Relaxed point defects in In2Te5 (Cc)

Each is one defect in a periodic cell, named by the atoms that it adds and removes. Nearby atoms may have rearranged, and its site needn't be the most stable one. Unless it was free, the lattice is the bulk crystal's, which may come from another functional.

Cd in place of one In atom (CdIn15Te40, charge -1), relaxed in r2SCAN+rVV10:
56
Lattice="-6.4995 8.3084 0.0331 -10.8324 -8.3084 0.0552 -4.541 0 13.6607" pbc="T T T"
Te -8.601 -5.055 1.216
Te -10.751 3.238 1.187
Te -6.388 3.246 1.161
Te -12.87 -5.081 1.272
Cd -10.803 -1.89 2.329
In -6.518 -1.854 2.323
In -8.638 6.406 2.297
In -15.104 -1.859 2.361
Te -4.306 -0.131 2.833
Te -17.328 -0.135 2.904
Te -12.993 -0.096 2.906
Te -8.643 -0.087 2.882
Te -8.778 3.828 3.247
Te -4.432 3.852 3.23
Te -10.909 -4.484 3.282
Te -13.103 3.844 3.264
Te -8.878 -2.684 5.936
Te -11.046 5.636 5.944
Te -6.708 5.634 5.916
Te -13.199 -2.678 5.95
Te -13.104 -6.591 6.232
Te -10.932 1.719 6.217
Te -6.599 1.713 6.2
Te -15.268 1.713 6.256
In -8.756 -0.051 6.734
In -4.418 -0.05 6.736
In -17.424 -0.049 6.793
In -13.083 -0.048 6.764
Te -8.663 5.082 8.037
Te -15.152 -3.22 8.062
Te -10.825 -3.236 8.054
Te -13.006 5.078 8.056
In -13.042 -6.418 9.123
In -15.214 1.873 9.147
In -10.886 1.888 9.109
In -6.554 1.893 9.088
Te -8.722 0.118 9.633
Te -4.387 0.127 9.626
Te -17.39 0.109 9.679
Te -13.045 0.109 9.66
Te -13.199 -3.853 10.127
Te -8.859 -3.862 10.105
Te -17.532 -3.849 10.146
Te -11.026 4.457 10.107
Te -9.023 2.662 12.728
Te -15.506 -5.636 12.795
Te -17.684 2.655 12.795
Te -13.326 2.655 12.771
Te -15.383 -1.683 13.031
Te -6.714 -1.698 13.038
Te -19.696 -1.699 13.13
Te -11.061 -1.7 13.088
In -15.356 -8.252 13.645
In -8.885 0.056 13.606
In -13.251 0.04 13.677
In -17.492 0.054 13.7

Cd in place of one In atom (CdIn15Te40, charge +1), loosely relaxed in r2SCAN+rVV10:
56
Lattice="-6.4995 8.3084 0.0331 -10.8324 -8.3084 0.0552 -4.541 0 13.6607" pbc="T T T"
Cd -10.826 -8.175 0.253
Te -8.43 -5.218 1.182
Te -6.504 3.181 1.172
Te -13.075 -5.165 1.349
Te -10.697 3.179 1.274
In -10.822 -2.025 2.297
In -6.503 -1.899 2.272
In -8.604 6.414 2.335
In -15.166 -1.838 2.353
Te -8.7 -0.195 2.826
Te -4.335 -0.128 2.767
Te -12.927 -0.189 2.878
Te -17.322 -0.168 3.135
Te -4.292 3.803 3.16
Te -10.959 -4.598 3.277
Te -13.138 3.827 3.285
Te -8.731 3.834 3.322
In -4.473 -0.01 5.748
Te -8.864 -2.65 5.93
Te -11.095 5.56 5.945
Te -13.209 -2.642 5.997
Te -6.667 5.616 5.997
Te -6.637 1.749 6.196
Te -13.15 -6.583 6.324
Te -15.293 1.752 6.279
Te -10.971 1.758 6.251
In -8.814 -0.033 6.744
In -17.427 -0.04 6.804
In -13.118 -0.013 6.819
Te -15.171 -3.178 8.111
Te -10.857 -3.182 8.058
Te -8.699 5.109 8.075
Te -13.05 5.167 8.099
In -10.925 1.976 9.137
In -6.613 1.989 9.051
In -13.038 -6.343 9.184
In -15.249 1.942 9.16
Te -8.747 0.197 9.636
Te -17.411 0.152 9.703
Te -13.075 0.19 9.714
Te -8.854 -3.789 10.117
Te -13.111 -3.747 10.13
Te -11.043 4.551 10.141
Te -17.582 -3.772 10.17
Te -4.454 0.621 10.324
Te -15.402 -5.777 12.463
Te -17.524 2.563 12.827
Te -13.304 2.623 12.844
Te -9.061 2.671 12.768
Te -15.381 -1.857 13.066
Te -11.055 -1.795 13.059
Te -6.662 -1.721 13.121
Te -19.781 -1.73 13.174
In -8.862 -0.021 13.324
In -17.547 -0.093 13.628
In -13.248 -0.053 13.594

Sb in place of one Te atom (In16SbTe39, charge -1), loosely relaxed in r2SCAN+rVV10:
56
Lattice="-6.4995 8.3084 0.0331 -10.8324 -8.3084 0.0552 -4.541 0 13.6607" pbc="T T T"
Te -12.882 -5.078 1.199
Te -8.561 -5.064 1.212
Te -10.724 3.24 1.209
Te -6.38 3.226 1.171
In -10.8 -1.891 2.295
In -6.471 -1.884 2.273
In -8.641 6.414 2.312
In -15.124 -1.879 2.356
Te -8.648 -0.122 2.833
Te -4.312 -0.124 2.807
Te -17.312 -0.129 2.915
Te -12.965 -0.111 2.854
Te -8.728 3.819 3.238
Te -4.436 3.833 3.214
Te -10.923 -4.463 3.27
Te -13.098 3.861 3.299
Te -13.367 -2.628 5.851
Te -6.703 5.637 5.935
Te -10.956 5.651 5.878
Te -8.869 -2.675 5.974
Te -6.611 1.694 6.21
Te -13.118 -6.61 6.273
Te -15.291 1.723 6.32
Te -10.967 1.711 6.254
In -13.127 -0.063 6.8
In -8.783 -0.051 6.775
In -4.445 -0.093 6.757
In -17.426 -0.051 6.851
Te -8.761 5.089 7.946
Te -15.181 -3.232 8.019
Te -10.787 -3.233 8.144
Te -13.182 5.031 8.258
In -10.927 1.872 9.145
In -6.567 1.924 9.098
In -13.063 -6.437 9.156
In -15.229 1.911 9.253
Te -4.425 0.125 9.644
Te -17.427 0.078 9.73
Te -13.056 0.059 9.68
Te -8.726 0.138 9.661
Te -13.204 -3.853 10.119
Te -17.574 -3.826 10.122
Te -11.061 4.45 10.132
Sb -8.818 -3.767 10.164
Te -8.968 2.672 12.727
Te -15.48 -5.647 12.776
Te -17.658 2.681 12.785
Te -13.362 2.668 12.751
Te -11.041 -1.706 13.046
Te -6.695 -1.714 13.047
Te -19.706 -1.716 13.119
Te -15.377 -1.726 13.07
In -15.357 -8.256 13.648
In -13.209 0.05 13.591
In -17.529 0.056 13.619
In -8.857 0.058 13.585

Sb in place of one Te atom (In16SbTe39, charge +1), loosely relaxed in r2SCAN+rVV10:
56
Lattice="-6.4995 8.3084 0.0331 -10.8324 -8.3084 0.0552 -4.541 0 13.6607" pbc="T T T"
In -12.981 0.037 0.246
Te -12.971 -5.14 1.2
Te -10.568 3.162 1.192
Te -6.354 3.189 1.228
Te -8.724 -5.132 1.274
In -6.469 -2.013 2.254
In -8.672 6.408 2.271
In -15.163 -1.938 2.427
In -10.761 -1.897 2.38
Te -4.357 -0.18 2.78
Te -17.34 -0.12 2.817
Te -8.581 -0.177 2.856
Te -12.979 -0.21 3.069
Te -10.787 -4.558 3.198
Te -13.137 3.719 3.249
Te -8.785 3.836 3.282
Te -4.416 3.785 3.305
In -17.476 0.052 5.854
Te -6.787 5.616 5.889
Te -11.063 5.701 5.933
Te -13.182 -2.656 5.993
Te -8.881 -2.615 5.972
Te -13.146 -6.523 6.245
Te -6.644 1.774 6.233
Te -10.969 1.761 6.266
Te -15.294 1.737 6.377
In -8.787 0.008 6.811
In -4.471 0.003 6.751
In -13.091 -0.037 6.856
Te -15.206 -3.166 8.074
Te -10.833 -3.189 8.101
Te -13.035 5.14 8.053
Te -8.733 5.231 8.054
In -12.994 -6.41 9.137
In -6.584 2 9.117
In -10.92 1.956 9.151
In -15.344 1.865 9.28
Te -4.438 0.214 9.628
Te -13.059 0.166 9.711
Te -8.735 0.211 9.694
Te -13.274 -3.796 10.097
Te -8.79 -3.771 10.089
Te -17.561 -3.718 10.139
Te -11.024 4.549 10.103
Sb -17.478 0.414 10.43
Te -17.544 2.416 12.511
Te -15.571 -5.633 12.774
Te -13.204 2.581 12.771
Te -8.963 2.63 12.805
Te -11.054 -1.848 13.023
Te -6.721 -1.802 13.018
Te -19.663 -1.748 13.215
Te -15.418 -1.75 13.177
In -4.549 -0.009 13.319
In -8.912 -0.048 13.544
In -13.177 -0.052 13.613

Sb in place of one Te atom (In16SbTe39, atomic moments summing to 0.6 μB), relaxed in r2SCAN+rVV10:
56
Lattice="-6.4995 8.3084 0.0331 -10.8324 -8.3084 0.0552 -4.541 0 13.6607" pbc="T T T"
Te -12.954 -5.111 1.228
Te -6.377 3.214 1.25
Te -8.674 -5.079 1.329
Te -10.791 3.203 1.341
In -15.165 -1.894 2.311
In -10.879 -1.887 2.312
In -6.491 -1.904 2.327
In -8.657 6.407 2.33
Te -13.03 -0.078 2.681
Te -8.688 -0.165 2.884
Te -17.325 -0.144 2.934
Te -4.332 -0.139 2.852
Te -11.004 -4.452 3.323
Te -13.06 3.813 3.323
Te -8.721 3.83 3.301
Te -4.344 3.857 3.279
In -13.1 -0.006 5.605
Te -13.189 -2.781 5.935
Te -8.87 -2.691 5.915
Te -10.98 5.649 5.948
Te -10.8 1.678 5.991
Te -6.68 5.664 5.973
Te -6.506 1.679 6.218
Te -12.927 -6.675 6.359
In -8.681 -0.072 6.745
In -4.315 -0.066 6.809
In -17.109 -0.053 6.933
Sb -14.897 1.735 6.884
Te -10.869 -3.192 8.02
Te -13.044 5.115 8.046
Te -8.685 5.067 8.032
Te -15.157 -3.212 8.066
In -11.106 1.924 8.825
Te -13.551 0.464 9.083
In -6.627 1.905 9.096
In -13.084 -6.423 9.213
Te -8.91 0.236 9.598
Te -4.462 0.147 9.687
Te -17.499 0.06 9.866
Te -13.142 -3.808 10.12
Te -8.826 -3.52 10.067
Te -11.057 4.406 10.066
Te -17.52 -3.835 10.152
In -15.423 2.044 10.773
Te -15.45 -5.646 12.838
Te -13.285 2.604 12.831
Te -8.981 2.636 12.784
In -17.62 -0.101 12.946
Te -17.634 2.663 12.895
Te -19.829 -1.836 13.098
Te -15.359 -1.8 13.078
Te -11.057 -1.769 13.091
Te -6.727 -1.739 13.068
In -8.893 0.016 13.622
In -4.575 0.04 13.611
In -13.206 -0.019 13.684

Sb in place of one Te atom (In16SbTe39, charge +2, atomic moments summing to 0.6 μB), loosely relaxed in r2SCAN+rVV10:
56
Lattice="-6.4995 8.3084 0.0331 -10.8324 -8.3084 0.0552 -4.541 0 13.6607" pbc="T T T"
Te -12.935 -5.093 1.182
Te -6.312 3.254 1.326
Te -8.704 -5.031 1.41
Te -10.875 3.21 1.351
In -6.497 -1.869 2.327
In -15.186 -1.839 2.316
In -10.888 -1.823 2.324
In -8.677 6.421 2.298
Te -13.055 -0.028 2.679
Te -17.361 -0.121 2.924
Te -8.688 -0.119 2.882
Te -4.335 -0.122 2.858
Te -10.96 -4.413 3.315
Te -8.711 3.839 3.265
Te -4.404 3.906 3.311
Te -13.13 3.874 3.401
In -13.05 -0.068 5.577
Te -13.202 -2.862 5.875
Te -8.842 -2.715 5.913
Te -10.774 1.623 5.989
Te -10.955 5.561 5.967
Te -6.711 5.634 5.999
Te -6.454 1.646 6.21
Te -12.883 -6.74 6.37
In -8.626 -0.091 6.747
In -4.283 -0.12 6.798
Sb -14.821 1.673 6.902
In -17.06 -0.078 6.954
Te -10.865 -3.198 7.982
Te -15.157 -3.326 8.053
Te -13.006 5.144 8.052
Te -8.664 5.056 8.073
In -11.055 1.88 8.819
Te -13.527 0.454 9.144
In -6.569 1.869 9.083
In -13.079 -6.439 9.208
Te -8.858 0.22 9.599
Te -4.415 0.1 9.687
Te -17.392 0.162 9.954
Te -17.448 -3.856 10.145
Te -13.143 -3.82 10.105
Te -8.889 -3.472 10.059
Te -11.083 4.346 10.088
In -15.38 2.126 10.68
Te -13.467 2.605 12.832
Te -8.945 2.671 12.779
Te -15.451 -5.624 12.855
Te -6.756 -1.726 13.042
In -17.644 -0.096 13.001
Te -17.707 2.686 12.951
Te -19.839 -1.836 13.103
Te -15.388 -1.807 13.104
Te -11.074 -1.735 13.09
In -8.903 0.043 13.624
In -4.597 0.033 13.594
In -13.24 -0.024 13.682

One interstitial H atom (HIn16Te40, charge +1), loosely relaxed in r2SCAN+rVV10:
57
Lattice="-6.4995 8.3084 0.0331 -10.8324 -8.3084 0.0552 -4.541 0 13.6607" pbc="T T T"
Te -12.914 -5.044 1.229
Te -10.747 3.266 1.234
Te -6.394 3.275 1.221
Te -8.638 -5.001 1.333
In -15.152 -1.854 2.333
In -10.819 -1.838 2.343
In -6.476 -1.849 2.314
In -8.642 6.456 2.297
Te -4.319 -0.085 2.836
Te -17.326 -0.088 2.893
Te -13.002 -0.087 2.893
Te -8.654 -0.091 2.885
Te -10.963 -4.427 3.302
Te -13.117 3.892 3.34
Te -8.799 3.885 3.281
Te -4.449 3.885 3.269
Te -6.703 5.647 5.935
Te -10.981 5.655 5.913
Te -13.17 -2.676 5.999
Te -8.925 -2.697 5.967
Te -13.063 -6.56 6.248
Te -15.228 1.72 6.226
Te -10.875 1.712 6.24
Te -6.59 1.707 6.234
In -4.377 -0.009 6.733
In -8.721 -0.081 6.798
In -17.396 -0.03 6.805
In -13.036 -0.028 6.782
Te -10.952 -3.197 8.007
Te -12.774 5.1 7.994
Te -15.162 -3.221 8.095
Te -8.561 5.085 8.089
In -13.027 -6.412 9.14
In -15.156 1.869 9.084
In -10.831 1.878 9.126
In -6.505 1.854 9.123
Te -4.334 0.094 9.631
Te -13.015 0.129 9.682
Te -8.683 0.105 9.693
Te -17.335 0.16 9.706
Te -13.223 -3.847 10.149
Te -8.847 -3.842 10.122
Te -10.983 4.443 10.139
Te -17.478 -3.871 10.177
H -10.03 -4.561 11.217
Te -15.511 -5.591 12.814
Te -13.36 2.7 12.803
Te -9.015 2.711 12.779
Te -17.799 2.663 12.862
Te -6.714 -1.689 13.047
Te -19.72 -1.702 13.111
Te -15.369 -1.691 13.112
Te -11.05 -1.693 13.089
In -15.369 -8.225 13.622
In -8.872 0.078 13.598
In -17.537 0.047 13.652
In -13.202 0.086 13.654

One interstitial H atom (HIn16Te40, charge -1), loosely relaxed in r2SCAN+rVV10:
57
Lattice="-6.4995 8.3084 0.0331 -10.8324 -8.3084 0.0552 -4.541 0 13.6607" pbc="T T T"
Te -6.601 3.196 1.053
Te -10.844 3.243 1.233
Te -12.941 -4.998 1.316
Te -8.631 -5.059 1.402
In -15.22 -1.888 2.329
In -8.681 6.456 2.312
In -10.84 -2.032 2.365
In -6.529 -1.877 2.353
Te -4.363 -0.078 2.811
Te -13.002 -0.213 2.913
Te -17.363 -0.086 2.922
Te -8.717 -0.132 2.869
Te -4.532 3.8 3.096
Te -12.996 3.839 3.344
Te -8.811 3.878 3.261
Te -10.475 -4.451 3.6
Te -8.861 -2.553 5.92
Te -6.688 5.679 5.939
Te -13.223 -2.667 5.963
Te -11.026 5.745 5.955
Te -10.939 1.742 6.239
Te -6.572 1.835 6.245
Te -13.069 -6.539 6.255
Te -15.229 1.714 6.29
In -13.055 -0.051 6.816
In -17.408 -0.015 6.835
In -8.704 0.038 6.819
In -4.419 0.05 6.766
Te -10.827 -3.176 8.019
Te -13.064 5.203 8.002
Te -15.183 -3.191 8.088
Te -8.698 5.149 8.059
In -13.046 -6.365 9.149
In -10.923 1.955 9.135
In -6.559 1.968 9.132
In -15.208 1.926 9.176
Te -13.046 0.144 9.704
Te -17.391 0.169 9.718
Te -8.74 0.207 9.694
Te -4.397 0.196 9.658
Te -13.166 -3.792 10.123
Te -8.849 -3.783 10.077
Te -11.069 4.559 10.051
Te -17.55 -3.777 10.181
Te -9.563 2.422 12.431
Te -13.449 2.627 12.746
Te -17.673 2.625 12.835
Te -15.488 -5.554 12.887
Te -6.738 -1.677 13.046
Te -15.408 -1.753 13.136
Te -11.116 -1.796 13.128
Te -19.772 -1.687 13.11
In -13.243 0.027 13.645
In -8.958 0.007 13.588
H -7.798 3.193 13.638
In -15.404 -8.19 13.657
In -17.559 0.03 13.691

One interstitial H atom (HIn16Te40, atomic moments summing to 0.6 μB), loosely relaxed in r2SCAN+rVV10:
57
Lattice="-6.4995 8.3084 0.0331 -10.8324 -8.3084 0.0552 -4.541 0 13.6607" pbc="T T T"
Te -10.83 3.248 1.233
Te -6.582 3.243 1.208
Te -8.586 -5.037 1.306
Te -12.852 -5.08 1.356
In -15.188 -1.91 2.339
In -6.518 -1.857 2.323
In -8.686 6.465 2.304
In -10.829 -1.898 2.353
Te -4.359 -0.072 2.819
Te -13.023 -0.159 2.905
Te -17.338 -0.118 2.916
Te -8.684 -0.087 2.862
Te -4.464 3.8 3.183
Te -13.048 3.868 3.332
Te -8.801 3.885 3.277
Te -10.632 -4.376 3.519
Te -8.879 -2.614 5.934
Te -11.038 5.711 5.947
Te -6.696 5.669 5.944
Te -13.231 -2.659 5.973
Te -10.954 1.74 6.204
Te -6.599 1.782 6.226
Te -13.096 -6.556 6.264
Te -15.264 1.729 6.276
In -17.426 -0.019 6.841
In -13.089 -0.034 6.801
In -8.749 0.012 6.78
In -4.43 0.015 6.771
Te -10.854 -3.207 8.045
Te -8.687 5.135 8.047
Te -13.045 5.152 8.018
Te -15.186 -3.19 8.084
In -6.57 1.942 9.115
In -10.914 1.958 9.086
In -13.053 -6.374 9.154
In -15.221 1.925 9.162
Te -17.394 0.164 9.728
Te -13.049 0.163 9.689
Te -8.755 0.19 9.664
Te -4.4 0.182 9.659
Te -13.183 -3.798 10.128
Te -8.857 -3.795 10.084
Te -11.066 4.537 10.068
Te -17.558 -3.802 10.167
Te -9.395 2.556 12.564
Te -17.679 2.651 12.842
Te -13.397 2.664 12.778
Te -15.487 -5.594 12.877
Te -6.738 -1.672 13.039
Te -11.104 -1.752 13.09
Te -19.746 -1.721 13.113
Te -15.408 -1.735 13.129
In -13.245 0.046 13.629
In -8.943 0.019 13.593
In -15.377 -8.231 13.653
In -17.569 0.032 13.674
H -7.87 3.106 13.65

One interstitial S atom (In16STe40, charge -2), loosely relaxed in r2SCAN+rVV10:
57
Lattice="-6.4995 8.3084 0.0331 -10.8324 -8.3084 0.0552 -4.541 0 13.6607" pbc="T T T"
Te -8.642 -5.125 0.834
Te -6.503 3.206 0.942
Te -10.836 3.279 1.131
S -13.049 -3.596 1.253
In -11.006 -2.1 2.095
In -14.99 -2.114 2.193
In -6.555 -1.914 2.229
In -8.625 6.393 2.292
Te -8.759 -0.22 2.79
Te -4.36 -0.197 2.819
Te -12.98 -0.091 2.824
Te -17.228 -0.256 2.898
Te -12.982 -5.219 3.016
Te -13.027 3.796 3.135
Te -8.841 3.787 3.167
Te -10.18 -4.527 3.323
Te -5.046 3.796 3.377
Te -13.227 -2.618 5.881
Te -8.819 -2.545 5.928
Te -11.018 5.672 5.937
Te -6.747 5.69 5.93
Te -6.623 1.765 6.246
Te -13.135 -6.579 6.27
Te -15.229 1.727 6.26
Te -10.937 1.751 6.269
In -17.415 0.003 6.797
In -13.068 -0.044 6.827
In -4.464 -0.031 6.768
In -8.757 0.019 6.877
Te -15.2 -3.172 8.028
Te -10.863 -3.177 7.98
Te -13.022 5.146 8.055
Te -8.708 5.138 8.052
In -15.227 1.941 9.141
In -6.558 1.971 9.128
In -13.078 -6.378 9.186
In -10.912 1.957 9.161
Te -4.418 0.173 9.638
Te -17.401 0.17 9.666
Te -13.067 0.169 9.698
Te -8.741 0.218 9.749
Te -8.874 -3.767 10.041
Te -13.175 -3.77 10.064
Te -11.038 4.528 10.133
Te -17.503 -3.759 10.154
Te -17.511 2.648 12.559
Te -13.366 2.671 12.616
Te -15.479 -5.596 12.771
Te -8.906 2.686 12.788
Te -15.345 -1.591 12.886
Te -6.696 -1.686 13.037
Te -11.051 -1.649 13.009
Te -19.772 -1.534 12.954
In -17.538 0.104 13.607
In -13.217 0.117 13.61
In -8.857 0.073 13.593
In -15.405 -8.141 13.677

One interstitial S atom (In16STe40), loosely relaxed in r2SCAN+rVV10:
57
Lattice="-6.4995 8.3084 0.0331 -10.8324 -8.3084 0.0552 -4.541 0 13.6607" pbc="T T T"
Te -8.535 -5.063 1.143
Te -12.9 -5.044 1.176
Te -10.71 3.26 1.196
Te -6.391 3.295 1.171
In -10.801 -1.857 2.197
In -6.471 -1.863 2.271
In -8.626 6.466 2.331
In -15.059 -1.813 2.363
Te -12.907 0.001 2.623
Te -8.652 -0.108 2.826
Te -4.327 -0.096 2.839
Te -17.284 -0.097 2.913
Te -10.964 -4.413 3.215
Te -4.447 3.877 3.22
Te -13.151 3.868 3.262
Te -8.795 3.875 3.253
S -14.26 -1.291 5.493
Te -9.049 -2.589 5.938
Te -11.156 5.626 5.942
Te -13.326 -3.451 6.014
Te -6.787 5.528 5.986
Te -6.643 1.722 6.242
Te -10.872 1.882 6.233
Te -13.073 -6.859 6.267
Te -15.482 2.071 6.349
In -17.219 -0.154 6.785
In -4.53 -0.098 6.802
In -8.805 -0.012 6.819
In -13.185 0.46 6.762
Te -8.743 5.103 8.049
Te -10.949 -3.244 8.078
Te -13.125 5.108 8.063
Te -15.209 -3.572 8.229
In -13.023 -6.625 9.139
In -6.575 1.953 9.133
In -15.313 2.003 9.248
In -10.887 1.982 9.162
Te -13.109 0.194 9.584
Te -17.301 0.012 9.71
Te -4.479 0.097 9.677
Te -8.776 0.17 9.69
Te -11.185 4.538 10.129
Te -13.177 -4.058 10.185
Te -8.943 -3.709 10.15
Te -17.717 -3.828 10.258
Te -15.546 -5.65 12.748
Te -17.675 2.704 12.736
Te -13.389 2.686 12.731
Te -9.062 2.684 12.73
Te -15.308 -1.737 12.972
Te -11.034 -1.688 13.047
Te -19.718 -1.714 13.086
Te -6.713 -1.693 13.074
In -17.497 0.031 13.434
In -15.347 -8.252 13.646
In -13.187 0.078 13.597
In -8.862 0.08 13.61

One interstitial S atom (In16STe40, charge -1, atomic moments summing to 0.6 μB), relaxed in r2SCAN+rVV10:
57
Lattice="-6.4995 8.3084 0.0331 -10.8324 -8.3084 0.0552 -4.541 0 13.6607" pbc="T T T"
Te -8.575 -5.095 1.147
Te -12.896 -5.057 1.196
Te -10.704 3.23 1.214
Te -6.356 3.247 1.198
In -10.814 -1.891 2.209
In -6.483 -1.905 2.266
In -8.637 6.439 2.267
In -15.116 -1.73 2.6
Te -12.871 -0.009 2.684
Te -8.653 -0.153 2.843
Te -4.337 -0.142 2.819
Te -17.391 -0.023 2.796
Te -10.942 -4.445 3.23
Te -4.402 3.874 3.211
Te -13.143 3.837 3.265
Te -8.79 3.874 3.262
S -15.064 -1.169 5.273
Te -8.936 -2.595 6.03
Te -11.165 5.573 6.043
Te -6.995 5.564 6.018
Te -13.072 -6.704 6.184
Te -12.907 -2.778 6.172
Te -6.589 1.72 6.19
Te -11.009 1.752 6.205
Te -15.35 2.161 6.48
In -17.181 -0.082 6.658
In -4.424 -0.091 6.73
In -13.286 0.086 6.654
In -8.797 0.042 6.757
Te -15.124 -3.296 8.108
Te -8.809 5.044 8.074
Te -10.813 -3.123 8.198
Te -13.085 5.088 8.247
In -13.004 -6.518 9.044
In -10.966 1.884 9.098
In -6.537 1.908 9.077
In -15.262 1.937 9.293
Te -17.354 0.043 9.641
Te -13.121 0.095 9.6
Te -4.397 0.115 9.619
Te -8.746 0.188 9.651
Te -13.236 -3.972 10.131
Te -17.518 -3.831 10.118
Te -8.83 -3.839 10.346
Te -11.176 4.38 10.259
Te -15.529 -5.661 12.742
Te -17.709 2.66 12.74
Te -9.01 2.663 12.741
Te -13.323 2.661 12.788
Te -15.337 -1.74 12.981
Te -11.051 -1.729 13.045
Te -6.734 -1.724 13.006
Te -19.72 -1.774 13.175
In -17.549 -0.002 13.47
In -4.517 0.018 13.49
In -13.201 0.039 13.607
In -8.879 0.04 13.579

One interstitial O atom (In16OTe40, charge -2), loosely relaxed in r2SCAN+rVV10:
57
Lattice="-6.4995 8.3084 0.0331 -10.8324 -8.3084 0.0552 -4.541 0 13.6607" pbc="T T T"
Te -8.568 -5.101 1.142
Te -12.9 -5.038 1.235
Te -10.724 3.227 1.216
Te -6.362 3.339 1.267
In -10.851 -1.88 2.27
In -6.498 -1.888 2.262
In -8.661 6.463 2.276
Te -12.962 -0.056 2.769
Te -4.364 -0.11 2.816
Te -17.382 -0.042 2.796
Te -8.673 -0.139 2.853
Te -10.888 -4.45 3.247
Te -13.134 3.853 3.257
Te -8.809 3.91 3.29
Te -4.384 3.924 3.309
In -15.171 -1.609 3.597
O -15.267 -0.79 5.519
Te -8.895 -2.596 6.014
Te -6.901 5.54 5.982
Te -11.139 5.558 6.007
Te -13.021 -6.762 6.126
Te -12.874 -2.852 6.065
Te -6.603 1.689 6.148
Te -11.084 1.65 6.168
Te -15.27 2.213 6.431
In -17.048 -0.075 6.537
In -13.465 -0.081 6.541
In -4.413 -0.099 6.67
In -8.829 0.041 6.743
Te -15.08 -3.352 7.946
Te -8.728 5.033 8.073
Te -10.797 -3.229 8.165
Te -13.053 5.111 8.211
In -12.957 -6.56 8.985
In -11.017 1.84 9.03
In -6.525 1.897 9.029
In -15.218 1.985 9.237
Te -13.153 0.057 9.548
Te -17.274 0.054 9.553
Te -4.385 0.11 9.555
Te -8.751 0.209 9.644
Te -13.224 -4.016 10.069
Te -17.486 -3.859 10.101
Te -11.117 4.346 10.196
Te -8.828 -3.792 10.301
Te -19.737 -1.738 12.75
Te -15.56 -5.725 12.784
Te -17.661 2.588 12.775
Te -13.289 2.67 12.82
Te -9.009 2.743 12.796
Te -11.06 -1.706 13.039
Te -6.756 -1.688 13.031
Te -15.378 -1.719 13.054
In -17.691 -0.089 13.536
In -21.757 -0.067 13.584
In -13.226 0.045 13.618
In -8.898 0.097 13.575

One interstitial O atom (In16OTe40), loosely relaxed in r2SCAN+rVV10:
57
Lattice="-6.4995 8.3084 0.0331 -10.8324 -8.3084 0.0552 -4.541 0 13.6607" pbc="T T T"
Te -8.516 -5.039 1.214
Te -6.449 3.246 1.233
Te -10.734 3.269 1.19
O -12.98 -3.27 1.263
Te -12.875 -5.162 1.583
In -11.094 -2.076 2.048
In -14.84 -2.122 2.052
In -6.524 -1.817 2.279
In -8.608 6.429 2.301
Te -8.826 -0.267 2.824
Te -13.009 -0.078 2.788
Te -17.204 -0.252 2.884
Te -4.304 -0.121 2.86
Te -8.795 3.841 3.26
Te -13.049 3.897 3.272
Te -4.532 3.844 3.363
Te -10.768 -4.48 3.467
Te -6.749 5.649 5.914
Te -13.197 -2.671 5.951
Te -8.863 -2.68 5.957
Te -11.067 5.648 5.958
Te -13.136 -6.588 6.236
Te -10.953 1.709 6.237
Te -6.638 1.711 6.206
Te -15.265 1.701 6.251
In -13.097 -0.063 6.803
In -17.445 -0.033 6.777
In -8.781 -0.049 6.781
In -4.453 -0.038 6.757
Te -10.843 -3.247 8.044
Te -8.692 5.098 8.032
Te -15.192 -3.218 8.051
Te -13.012 5.062 8.076
In -13.079 -6.403 9.123
In -15.233 1.89 9.134
In -10.91 1.902 9.123
In -6.589 1.915 9.092
Te -4.428 0.16 9.649
Te -17.418 0.142 9.673
Te -13.069 0.129 9.685
Te -8.745 0.146 9.679
Te -8.876 -3.853 10.105
Te -17.539 -3.816 10.125
Te -13.237 -3.841 10.119
Te -11.026 4.468 10.122
Te -13.285 2.73 12.775
Te -17.695 2.76 12.764
Te -15.625 -5.535 12.906
Te -19.76 -1.56 12.913
Te -15.361 -1.584 12.885
Te -8.884 2.806 12.899
Te -6.711 -1.65 13.039
Te -11.028 -1.605 13.055
In -17.536 0.119 13.566
In -8.857 0.124 13.616
In -15.372 -8.191 13.684
In -13.226 0.117 13.65

One interstitial Al atom (AlIn16Te40, charge +3), loosely relaxed in r2SCAN+rVV10:
57
Lattice="-6.4995 8.3084 0.0331 -10.8324 -8.3084 0.0552 -4.541 0 13.6607" pbc="T T T"
In -4.206 0.1 0.024
In -17.055 -0.166 0.152
Te -6.576 3.245 0.997
Te -8.362 -5.077 1.26
Te -10.724 3.288 1.276
Te -12.482 -5.237 1.359
In -14.131 -2.816 1.46
In -10.579 -1.883 2.217
In -6.373 -1.812 2.311
In -8.564 6.454 2.444
Te -13.012 -0.455 2.626
Te -8.56 -0.049 2.824
Te -4.217 -0.08 2.933
Te -17.067 -0.259 3.061
Te -4.622 3.775 3.198
Te -8.764 3.829 3.275
Te -12.986 3.906 3.333
Te -10.75 -4.386 3.427
Al -15.873 -2.235 4.426
Te -13.592 -2.449 5.814
Te -8.88 -2.635 5.986
Te -11.078 5.652 6.075
Te -7.009 5.774 6.058
Te -13.256 -6.463 6.285
Te -15.414 1.842 6.311
Te -11.028 1.763 6.267
Te -6.707 1.763 6.262
In -8.86 0.006 6.812
In -4.52 0.016 6.789
In -13.241 0.112 6.809
In -17.589 0.12 6.863
Te -13.135 5.133 8.002
Te -10.862 -3.212 8.119
Te -15.414 -3.197 8.208
Te -8.989 5.005 8.441
In -6.656 1.864 9.143
In -13.178 -6.376 9.169
In -11.009 1.832 9.17
In -15.326 1.893 9.203
Te -13.188 0.083 9.684
Te -8.823 0.12 9.701
Te -4.478 0.14 9.701
Te -17.514 0.167 9.739
Te -13.311 -3.781 10.103
Te -8.999 -3.806 10.12
Te -11.163 4.429 10.189
Te -17.555 -3.881 10.259
Te -19.542 -1.73 12.689
Te -13.377 2.704 12.741
Te -15.363 -5.824 12.849
Te -17.665 2.721 12.779
Te -9.013 2.685 12.767
Te -15.208 -1.761 12.993
Te -10.906 -1.678 13.092
Te -6.595 -1.69 13.186
In -17.364 0.054 13.437
In -13.075 0.069 13.568
